Relaxed structures: Nb5Se2

Sheets with different numbers of (001) layers were taken from layered Nb5Se2, stacked as in the bulk. Each sheet stands free in vacuum, and its atoms and in-plane lattice relaxed.

A sheet of Nb5Se2 (I4/mmm), 1 layer, relaxed in r2SCAN+D3(BJ):
7
Lattice="3.3484 0 0 0 3.3484 0 0 0 22.0589" pbc="T T F"
Se 1.674 1.674 6.558
Nb 0 0 7.759
Nb 1.674 1.674 9.42
Nb 0 0 11.029
Nb 1.674 1.674 12.639
Nb 0 0 14.3
Se 1.674 1.674 15.501

A sheet of Nb5Se2 (I4/mmm), 1 layer, relaxed in rVV10:
7
Lattice="3.3926 0 0 0 3.3926 0 0 0 22.0589" pbc="T T F"
Se 1.696 1.696 6.487
Nb 0 0 7.738
Nb 1.696 1.696 9.404
Nb 0 0 11.029
Nb 1.696 1.696 12.655
Nb 0 0 14.321
Se 1.696 1.696 15.572

A sheet of Nb5Se2 (I4/mmm), 2 layers, relaxed in r2SCAN+D3(BJ):
14
Lattice="3.3496 0 0 0 3.3496 0 0 0 33.9624" pbc="T T F"
Se 1.675 1.675 6.704
Nb 0 0 7.909
Nb 1.675 1.675 9.566
Nb 0 0 11.172
Nb 1.675 1.675 12.781
Nb 0 0 14.456
Se 1.675 1.675 15.628
Se 0 0 18.335
Nb 1.675 1.675 19.507
Nb 0 0 21.182
Nb 1.675 1.675 22.79
Nb 0 0 24.396
Nb 1.675 1.675 26.053
Se 0 0 27.258

A sheet of Nb5Se2 (I4/mmm), 2 layers, relaxed in rVV10:
14
Lattice="3.3943 0 0 0 3.3943 0 0 0 33.9624" pbc="T T F"
Se 1.697 1.697 6.482
Nb 0 0 7.734
Nb 1.697 1.697 9.398
Nb 0 0 11.021
Nb 1.697 1.697 12.646
Nb 0 0 14.322
Se 1.697 1.697 15.557
Se 0 0 18.405
Nb 1.697 1.697 19.64
Nb 0 0 21.316
Nb 1.697 1.697 22.942
Nb 0 0 24.565
Nb 1.697 1.697 26.228
Se 0 0 27.481
